Relaxed structures from a DFT study of F on O's site in amorphous In-Ga-Zn oxide (In:Ga:Zn = 1:4:1)

They can include metastable forms and reference structures, such as a clean host or a free molecule. Learned potentials proposed many of the starting structures, and made any amorphous part.

A periodic cell (FGa48In12O101Zn12, charge +1), relaxed in r2SCAN:
174
Lattice="12.8583 0 0 0 12.8583 0 0 0 12.8583" pbc="T T T"
O 2.592 10.937 0.005
Ga 11.88 8.149 0.114
Ga 6.157 10.167 0.129
In 1.751 0.008 0.316
Ga 9.665 2.437 0.28
Ga 6.478 6.699 0.358
Ga 3.419 5.165 0.567
O 10.997 6.474 0.63
O 7.452 11.474 0.629
O 5.997 1.194 0.718
O 8.137 5.856 0.705
O 11.169 1.595 0.905
O 6.72 8.51 0.877
Zn 11.617 12.467 0.898
O 4.143 3.462 1.007
O 1.496 2.101 1.215
Ga 5.047 12.443 1.28
Zn 7.024 4.297 1.516
Ga 9.007 11.37 1.63
O 8.586 2.869 1.727
O 5.112 10.588 1.66
O 3.431 0.412 1.757
O 2.023 8.882 1.755
O 0.488 12.189 1.829
Ga 3.14 2.299 2.014
In 12.545 2.743 1.981
O 5.929 5.969 2.001
O 11.767 8.774 1.972
O 2.993 5.771 2.314
Zn 3.6 9.7 2.34
Zn 7.062 1.522 2.382
Ga 11.299 5.989 2.365
O 10.579 11.935 2.53
O 11.053 4.18 2.568
Ga 0.587 8.213 2.643
O 8.839 9.708 2.574
O 0.195 6.39 2.811
In 6.84 8.772 2.93
O 8.237 12.795 3.007
O 6.438 3.181 3.089
Ga 4.581 6.441 3.119
O 5.639 0.014 3.196
Ga 9.412 3.54 3.21
Ga 10.351 8.864 3.181
O 10.119 7.017 3.404
Ga 1.606 5.41 3.544
O 4.66 8.291 3.462
Ga 0.343 12.849 3.477
O 11.929 1.334 3.584
O 0.951 3.69 3.581
Ga 10.029 0.441 3.678
O 3.678 2.456 3.803
In 3.738 0.059 4.036
O 3.401 10.727 4.131
Ga 6.97 11.968 4.102
Ga 5.179 3.539 4.288
O 0.664 8.793 4.335
O 1.793 0.585 4.419
O 9.607 2.127 4.409
O 8.577 4.632 4.37
O 6.372 10.245 4.407
O 4.673 5.286 4.549
Ga 8.753 6.399 4.503
O 7.255 7.465 4.506
Zn 1.574 10.416 4.701
Zn 1.82 2.534 4.842
O 12.839 11.627 4.844
O 10.614 9.314 5.043
Ga 4.692 9.577 5.03
Zn 11.681 2.52 5.13
O 2.145 6.247 5.098
O 10.001 12.338 5.313
Ga 11.225 10.981 5.446
O 11.006 4.094 5.921
O 7.253 12.462 5.887
O 4.511 0.475 5.969
O 5.419 3.127 6.149
Zn 9.193 3.3 6.056
In 1.118 7.799 6.127
O 9.141 7.043 6.226
O 12.078 6.986 6.35
O 4.637 8.161 6.307
In 3.865 6.094 6.357
O 12.6 1.627 6.514
Ga 10.615 8.052 6.514
O 1.668 9.838 6.559
O 2.334 2.613 6.65
In 7.17 7.536 6.733
O 4.58 10.688 6.704
Ga 4.014 2.022 6.812
Ga 5.66 12.19 6.817
Ga 8.899 12.732 6.78
In 0.411 12.636 6.883
Ga 11.739 5.269 7.072
O 5.856 5.95 7.089
O 11.798 11.185 7.208
Ga 6.358 4.18 7.35
O 8.156 4.332 7.256
O 9.254 1.547 7.408
Ga 2.852 10.773 7.546
O 0.557 4.8 7.613
O 2.25 12.465 7.726
O 2.245 7.155 7.781
O 6.633 9.191 7.999
O 9.078 11.313 7.971
In 0.612 2.736 8.085
O 3.622 4.82 8.07
Ga 4.833 8.809 8.079
O 10.623 8.734 8.239
O 10.589 5.84 8.393
Ga 10.697 10.559 8.518
O 6.296 12.381 8.513
O 4.412 1.901 8.6
Ga 1.944 5.376 8.672
Ga 8.929 5.157 8.807
O 7.721 6.642 8.798
O 3.367 9.628 8.895
Ga 9.973 2.193 8.978
O 11.536 3.134 9
O 0.465 0.852 9.181
O 5.942 4.085 9.233
In 7.473 10.719 9.242
Zn 5.821 6.031 9.288
Ga 4.025 3.544 9.424
O 4.577 7.469 9.426
Ga 2.299 8.086 9.514
F 0.403 8.417 9.547
Ga 5.261 0.61 9.63
O 2.004 3.528 9.585
Ga 2.066 0.008 9.725
O 8.853 3.502 9.715
In 11.228 7.281 9.817
O 3.87 12.315 9.788
O 2.123 6.345 10.242
O 11.068 10.993 10.239
O 1.468 11.162 10.19
O 10.562 0.967 10.313
Ga 8.004 7.509 10.443
O 8.363 9.277 10.463
Zn 7.248 3.293 10.704
Ga 12.385 1.203 10.778
Zn 11.56 3.998 10.789
O 12.29 5.768 10.78
O 9.344 6.256 10.762
O 7.962 12.068 10.76
O 6.17 1.493 10.94
In 3.702 10.757 11.122
Ga 12.751 10.985 11.077
O 3.926 3.236 11.255
O 6.487 6.918 11.306
Ga 4.641 7.769 11.308
O 2.846 8.678 11.317
O 2.229 1.055 11.38
Ga 1.951 2.973 11.443
O 5.402 9.487 11.411
Ga 9.59 12.68 11.38
O 0.056 2.769 11.534
O 10.792 8.354 11.537
Zn 9.811 9.953 11.548
Ga 0.991 6.043 11.675
O 12.631 12.649 11.973
Ga 6.959 0.138 12.164
O 10.185 3.929 12.226
O 5.301 11.95 12.264
O 8.652 1.098 12.385
O 6.627 3.813 12.439
Ga 5.236 2.645 12.476
O 1.87 4.643 12.521
Ga 9.607 5.657 12.522
O 12.84 9.834 12.481
O 4.424 6.538 12.698
O 0.755 7.434 12.832
Ga 1.714 9.209 12.795
O 10.065 11.455 12.77

A periodic cell (FGa48In12O101Zn12, charge +1), relaxed in HSE06:
174
Lattice="12.8583 0 0 0 12.8583 0 0 0 12.8583" pbc="T T T"
Ga 11.881 8.144 0.11
Ga 6.149 10.171 0.152
In 1.737 0.019 0.324
Ga 9.667 2.442 0.281
Ga 6.478 6.717 0.365
Ga 3.421 5.165 0.566
O 10.985 6.48 0.638
O 7.452 11.47 0.636
O 5.997 1.192 0.711
O 8.129 5.862 0.695
O 11.174 1.621 0.915
O 6.715 8.519 0.912
Zn 11.606 12.493 0.9
O 4.129 3.455 0.99
O 1.484 2.106 1.235
Ga 5.038 12.452 1.269
Zn 7.02 4.298 1.501
O 5.083 10.607 1.649
Ga 9.007 11.365 1.629
O 3.429 0.42 1.741
O 8.595 2.879 1.729
O 2.026 8.886 1.737
O 0.474 12.21 1.831
Ga 3.135 2.298 2.012
In 12.547 2.738 2.015
O 5.918 5.967 1.988
O 11.774 8.765 1.974
O 2.997 5.766 2.315
Zn 7.056 1.529 2.378
Ga 11.309 5.995 2.365
Zn 3.602 9.687 2.359
O 10.56 11.954 2.525
O 11.063 4.188 2.568
Ga 0.599 8.213 2.632
O 8.851 9.706 2.582
O 0.205 6.393 2.804
In 6.856 8.771 2.952
O 8.225 12.799 3.022
O 6.445 3.189 3.092
Ga 4.584 6.44 3.114
O 5.628 0.014 3.194
Ga 9.426 3.545 3.205
Ga 10.363 8.864 3.184
O 10.131 7.022 3.411
Ga 1.609 5.409 3.544
O 4.673 8.287 3.465
Ga 0.34 12.851 3.486
O 11.926 1.329 3.597
O 0.954 3.696 3.592
Ga 10.014 0.442 3.684
O 3.688 2.469 3.791
In 3.741 0.049 4.031
O 3.397 10.723 4.141
Ga 6.958 11.977 4.105
Ga 5.18 3.546 4.281
O 0.701 8.774 4.326
O 1.814 0.597 4.364
O 9.613 2.133 4.405
O 8.605 4.644 4.366
O 6.364 10.251 4.394
O 4.681 5.293 4.547
Ga 8.768 6.408 4.509
O 7.274 7.473 4.519
Zn 1.566 10.413 4.725
Zn 1.837 2.526 4.84
O 12.851 11.644 4.867
O 10.646 9.322 5.043
Ga 4.692 9.576 5.031
O 2.151 6.234 5.102
Zn 11.663 2.494 5.162
O 9.999 12.336 5.316
Ga 11.236 10.995 5.45
O 11.011 4.084 5.948
O 7.245 12.45 5.894
O 4.515 0.472 5.961
Zn 9.185 3.327 6.043
O 5.42 3.136 6.143
In 1.127 7.782 6.118
O 9.149 7.066 6.226
In 3.873 6.098 6.349
O 4.618 8.164 6.305
O 12.087 6.985 6.357
O 12.638 1.623 6.519
Ga 10.631 8.058 6.514
O 1.659 9.81 6.568
O 2.348 2.611 6.651
In 7.186 7.533 6.747
O 4.571 10.685 6.699
Ga 4.024 2.02 6.803
Ga 5.65 12.181 6.818
Ga 8.893 12.727 6.781
In 0.382 12.638 6.967
Ga 11.744 5.272 7.082
O 5.86 5.966 7.085
O 11.781 11.194 7.217
Ga 6.346 4.192 7.347
O 8.143 4.333 7.256
O 9.261 1.532 7.415
Ga 2.844 10.751 7.541
O 0.555 4.801 7.631
O 2.238 12.435 7.734
O 2.253 7.152 7.774
O 6.629 9.181 7.992
O 9.072 11.305 7.969
In 0.623 2.745 8.085
O 3.633 4.821 8.058
Ga 4.829 8.795 8.074
O 10.635 8.731 8.238
O 10.588 5.84 8.398
Ga 10.687 10.549 8.524
O 6.27 12.349 8.52
O 4.435 1.894 8.586
Ga 1.961 5.382 8.659
Ga 8.928 5.152 8.797
O 7.723 6.632 8.807
O 3.371 9.619 8.889
Ga 9.977 2.19 8.977
O 11.545 3.118 9.002
O 0.469 0.85 9.17
O 5.936 4.089 9.224
In 7.478 10.717 9.235
Zn 5.822 6.035 9.291
Ga 4.027 3.53 9.409
O 4.584 7.474 9.435
Ga 2.294 8.091 9.508
F 0.404 8.406 9.533
Ga 5.254 0.599 9.631
O 2.019 3.525 9.57
O 8.852 3.5 9.7
Ga 2.055 12.849 9.741
In 11.218 7.274 9.827
O 3.857 12.319 9.819
O 2.118 6.35 10.227
O 11.059 10.991 10.237
O 1.439 11.156 10.179
O 10.563 0.964 10.312
Ga 8.001 7.505 10.447
O 8.355 9.273 10.447
Zn 7.239 3.274 10.687
Ga 12.388 1.204 10.769
Zn 11.564 4.002 10.79
O 12.287 5.776 10.786
O 9.344 6.267 10.77
O 7.968 12.058 10.76
O 6.176 1.476 10.931
In 3.711 10.76 11.139
Ga 12.737 10.989 11.085
O 3.93 3.198 11.235
O 6.487 6.937 11.318
Ga 4.631 7.773 11.313
O 2.84 8.686 11.31
O 2.197 1.05 11.384
Ga 1.955 2.973 11.426
O 5.383 9.485 11.447
Ga 9.589 12.682 11.38
O 0.065 2.771 11.508
O 10.796 8.357 11.534
Zn 9.804 9.95 11.538
Ga 0.996 6.047 11.664
O 12.618 12.654 11.967
Ga 6.964 0.134 12.162
O 10.173 3.933 12.22
O 5.312 11.951 12.263
O 8.658 1.099 12.385
O 6.626 3.799 12.427
Ga 5.235 2.641 12.471
O 1.889 4.648 12.495
Ga 9.604 5.659 12.525
O 12.833 9.827 12.476
O 4.42 6.537 12.693
O 0.752 7.434 12.82
Ga 1.708 9.218 12.784
O 2.564 10.957 12.836
O 10.056 11.457 12.767

A periodic cell (FGa48In12O101Zn12, charge -1), relaxed in r2SCAN:
174
Lattice="12.8583 0 0 0 12.8583 0 0 0 12.8583" pbc="T T T"
Ga 11.908 8.229 0.097
O 2.692 10.866 0.137
Ga 9.658 2.378 0.213
Ga 6.183 10.135 0.154
In 1.738 12.774 0.283
Ga 6.493 6.676 0.392
Ga 3.386 5.129 0.572
O 10.984 6.542 0.617
O 7.446 11.455 0.61
O 5.969 1.201 0.71
O 8.155 5.824 0.737
Zn 11.605 12.419 0.772
O 11.175 1.573 0.853
O 6.772 8.476 0.91
O 4.12 3.429 0.999
O 1.473 2.078 1.181
Ga 5.02 12.417 1.296
Zn 7.018 4.268 1.505
Ga 9.03 11.366 1.56
O 8.597 2.854 1.682
O 5.177 10.555 1.722
O 3.389 0.376 1.757
O 2.077 8.781 1.757
O 0.45 12.17 1.814
Ga 3.107 2.26 1.99
In 12.53 2.718 1.956
O 5.923 5.932 2.009
O 11.807 8.805 1.988
Zn 7.064 1.528 2.343
O 2.985 5.721 2.333
Ga 11.304 6.028 2.341
Zn 3.599 9.716 2.316
O 10.581 11.971 2.447
O 11.056 4.21 2.505
Ga 0.616 8.192 2.648
O 8.881 9.734 2.595
O 0.204 6.375 2.808
O 8.227 12.811 2.927
In 6.868 8.794 2.953
O 6.443 3.17 3.095
Ga 4.572 6.431 3.112
O 5.591 0.02 3.155
Ga 9.414 3.582 3.151
Ga 10.411 8.935 3.242
O 10.182 7.073 3.432
O 4.682 8.275 3.471
Ga 0.245 12.762 3.488
Ga 10.025 0.467 3.597
O 11.919 1.333 3.557
O 0.924 3.66 3.586
Ga 1.595 5.374 3.559
O 3.642 2.432 3.784
In 3.691 0.033 4.021
Ga 6.954 11.988 4.018
O 3.359 10.701 4.137
O 9.607 2.169 4.343
Ga 5.149 3.515 4.266
O 8.616 4.69 4.325
O 0.713 8.76 4.342
O 1.728 0.511 4.417
O 6.375 10.271 4.411
O 4.67 5.272 4.546
Ga 8.834 6.446 4.541
O 7.315 7.488 4.524
Zn 1.502 10.436 4.743
Zn 1.764 2.464 4.841
O 12.718 11.592 4.907
Ga 4.692 9.58 5.026
Zn 11.656 2.501 5.122
O 2.134 6.219 5.107
O 10.649 9.356 5.121
O 10.007 12.473 5.251
Ga 11.039 11.05 5.705
O 7.161 12.71 5.698
O 11.008 4.097 5.914
O 4.425 0.461 5.951
Zn 9.191 3.28 6.016
O 5.41 3.111 6.127
In 1.123 7.786 6.148
O 9.187 7.091 6.28
O 4.653 8.177 6.318
In 3.873 6.108 6.355
O 12.072 7.01 6.399
O 12.642 1.63 6.478
O 2.329 2.619 6.634
Ga 10.639 8.141 6.63
O 1.671 9.838 6.59
In 7.191 7.557 6.732
O 4.626 10.705 6.684
Ga 5.69 12.236 6.736
Ga 8.791 12.765 6.679
Ga 4.002 2.016 6.808
In 0.445 12.626 6.866
Ga 11.731 5.273 7.077
O 5.867 5.955 7.073
O 8.147 4.332 7.197
Ga 6.347 4.174 7.319
O 8.929 11.099 7.331
O 9.233 1.559 7.369
O 11.775 11.314 7.374
Ga 2.909 10.765 7.539
O 0.553 4.795 7.611
O 2.279 12.443 7.742
O 2.3 7.107 7.757
O 6.701 9.154 8.019
In 0.61 2.719 8.081
O 3.648 4.791 8.061
Ga 4.911 8.834 8.1
O 10.569 5.817 8.402
O 10.787 8.786 8.363
O 6.46 12.486 8.351
O 4.427 1.879 8.587
Ga 1.961 5.333 8.66
Ga 8.907 5.126 8.758
O 7.705 6.588 8.829
Ga 9.978 2.173 8.941
O 11.529 3.14 8.946
O 3.413 9.608 8.873
Ga 11.387 10.505 9.016
In 7.88 10.737 9.08
O 0.545 0.835 9.191
O 5.958 4.064 9.205
Zn 5.785 6.004 9.269
Ga 4.043 3.511 9.417
O 4.58 7.467 9.448
Ga 5.424 0.58 9.544
Ga 2.407 8.024 9.502
F 0.52 8.31 9.511
O 2.009 3.492 9.566
Ga 2.205 0.043 9.73
O 8.848 3.491 9.685
In 11.217 7.246 9.842
O 4.02 12.31 9.75
O 9.896 11.155 9.926
O 2.167 6.277 10.239
O 10.555 0.997 10.307
O 1.758 11.22 10.373
Ga 7.939 7.461 10.478
O 8.107 9.228 10.61
Zn 7.26 3.279 10.709
O 7.683 12.145 10.692
Ga 12.385 1.125 10.755
Zn 11.56 3.952 10.768
O 12.294 5.729 10.77
O 9.356 6.298 10.812
O 6.117 1.552 10.936
Ga 0.018 10.849 10.886
In 3.751 10.78 11.159
Ga 9.454 12.582 11.174
O 3.913 3.315 11.253
O 6.437 6.821 11.347
O 2.848 8.632 11.308
O 2.312 1.058 11.412
Ga 1.945 2.955 11.44
Ga 4.622 7.728 11.359
O 0.056 2.712 11.486
O 10.861 8.458 11.488
O 5.34 9.431 11.532
Zn 9.665 9.908 11.514
Ga 0.995 6.036 11.656
O 12.663 12.541 11.887
Ga 6.899 0.15 12.162
O 10.187 3.917 12.211
O 8.636 1.064 12.302
O 5.253 11.947 12.323
Ga 5.215 2.645 12.445
O 6.615 3.812 12.437
O 1.828 4.618 12.532
Ga 9.621 5.646 12.54
O 0.074 9.855 12.462
O 10.019 11.438 12.699
O 4.37 6.528 12.759
O 0.746 7.417 12.817
Ga 1.77 9.173 12.802

A periodic cell (FGa48In12O101Zn12, charge -1), relaxed in HSE06:
174
Lattice="12.8583 0 0 0 12.8583 0 0 0 12.8583" pbc="T T T"
Ga 11.915 8.221 0.094
O 2.671 10.885 0.118
Ga 9.662 2.383 0.217
Ga 6.169 10.145 0.174
In 1.725 12.783 0.291
Ga 6.494 6.695 0.397
Ga 3.387 5.131 0.568
O 10.979 6.542 0.625
O 7.443 11.454 0.622
O 5.971 1.203 0.703
O 8.148 5.834 0.728
Zn 11.595 12.439 0.775
O 11.183 1.596 0.861
O 6.759 8.489 0.938
O 4.106 3.425 0.98
O 1.462 2.086 1.203
Ga 5.013 12.429 1.287
Zn 7.018 4.273 1.491
Ga 9.028 11.36 1.559
O 3.39 0.387 1.743
O 8.607 2.864 1.686
O 2.075 8.79 1.746
O 5.148 10.576 1.714
O 0.438 12.191 1.815
Ga 3.104 2.261 1.987
In 12.531 2.712 1.988
O 5.914 5.935 1.997
O 11.81 8.796 1.989
Zn 7.062 1.536 2.34
O 2.99 5.722 2.33
Ga 11.315 6.029 2.343
Zn 3.602 9.703 2.34
O 10.562 11.984 2.445
O 11.067 4.213 2.508
Ga 0.621 8.198 2.644
O 8.89 9.727 2.598
O 0.212 6.382 2.805
O 8.217 12.816 2.944
In 6.882 8.792 2.97
O 6.448 3.181 3.094
Ga 4.575 6.433 3.107
O 5.583 0.024 3.153
Ga 9.43 3.58 3.152
Ga 10.416 8.926 3.24
O 10.189 7.069 3.435
O 4.694 8.274 3.473
Ga 0.257 12.778 3.492
Ga 10.011 0.46 3.608
O 11.916 1.33 3.571
O 0.929 3.672 3.592
Ga 1.598 5.379 3.555
O 3.654 2.453 3.769
In 3.698 0.028 4.017
Ga 6.942 11.998 4.022
O 3.362 10.703 4.146
O 9.612 2.167 4.342
Ga 5.152 3.527 4.258
O 8.642 4.694 4.323
O 0.734 8.752 4.338
O 1.756 0.541 4.351
O 6.37 10.275 4.393
O 4.675 5.283 4.544
Ga 8.844 6.448 4.545
O 7.332 7.494 4.533
Zn 1.792 2.469 4.83
Zn 1.505 10.431 4.763
O 12.752 11.618 4.926
Ga 4.696 9.584 5.028
O 2.139 6.216 5.105
O 10.674 9.358 5.116
Zn 11.641 2.469 5.158
O 10.01 12.455 5.256
Ga 11.082 11.053 5.674
O 7.158 12.694 5.709
O 4.43 0.463 5.943
O 11.01 4.081 5.938
Zn 9.183 3.288 6.01
O 5.404 3.123 6.119
In 1.128 7.773 6.14
In 3.877 6.117 6.347
O 9.192 7.106 6.278
O 4.634 8.182 6.312
O 12.078 7.008 6.404
O 12.658 1.614 6.498
O 2.333 2.613 6.633
Ga 10.651 8.143 6.63
O 1.673 9.808 6.595
In 7.206 7.553 6.739
O 4.622 10.708 6.677
Ga 5.684 12.234 6.742
Ga 8.792 12.751 6.684
Ga 4.007 2.017 6.797
In 0.41 12.626 6.968
Ga 11.732 5.273 7.082
O 5.867 5.972 7.07
O 8.126 4.328 7.19
Ga 6.328 4.187 7.315
O 9.243 1.543 7.37
O 8.895 11.1 7.358
O 11.759 11.289 7.371
Ga 2.906 10.744 7.532
O 0.549 4.794 7.623
O 2.306 7.104 7.747
O 2.267 12.413 7.75
O 3.652 4.792 8.046
O 6.694 9.133 8.011
In 0.615 2.727 8.08
Ga 4.907 8.813 8.094
O 10.564 5.808 8.405
O 10.792 8.767 8.367
O 6.429 12.468 8.365
O 4.44 1.881 8.572
Ga 1.971 5.34 8.644
Ga 8.902 5.112 8.738
O 7.708 6.572 8.838
Ga 9.983 2.165 8.939
O 3.422 9.599 8.865
O 11.537 3.122 8.951
Ga 11.374 10.486 9.021
In 7.87 10.738 9.094
O 0.546 0.827 9.18
O 5.948 4.07 9.195
Zn 5.789 6.008 9.273
Ga 4.039 3.504 9.402
Ga 5.411 0.582 9.547
O 4.581 7.467 9.457
Ga 2.404 8.03 9.497
F 0.533 8.328 9.494
O 2.017 3.491 9.551
Ga 2.197 0.029 9.745
O 8.845 3.485 9.666
O 4.007 12.325 9.781
In 11.194 7.235 9.853
O 9.894 11.151 9.93
O 2.155 6.284 10.22
O 10.556 0.99 10.303
O 1.755 11.206 10.369
Ga 7.936 7.456 10.479
O 8.108 9.222 10.592
Ga 12.386 1.121 10.749
Zn 7.254 3.266 10.693
O 7.692 12.142 10.7
Zn 11.563 3.955 10.77
O 12.29 5.739 10.771
O 9.356 6.313 10.827
O 6.121 1.544 10.931
Ga 0.019 10.846 10.892
O 3.914 3.281 11.233
In 3.749 10.788 11.172
Ga 9.458 12.578 11.178
O 2.846 8.634 11.306
O 2.28 1.054 11.417
Ga 1.947 2.955 11.423
O 6.436 6.842 11.357
Ga 4.615 7.737 11.363
O 0.062 2.71 11.461
O 10.868 8.457 11.49
Zn 9.666 9.903 11.505
Ga 0.997 6.04 11.643
O 5.323 9.438 11.558
O 12.659 12.541 11.882
Ga 6.906 0.149 12.163
O 10.174 3.92 12.207
O 8.646 1.065 12.304
O 5.263 11.95 12.323
Ga 5.216 2.644 12.438
O 6.614 3.805 12.426
O 1.843 4.623 12.505
Ga 9.619 5.648 12.546
O 0.073 9.846 12.46
O 4.367 6.525 12.748
O 10.011 11.437 12.702
O 0.747 7.413 12.809
Ga 1.769 9.181 12.797
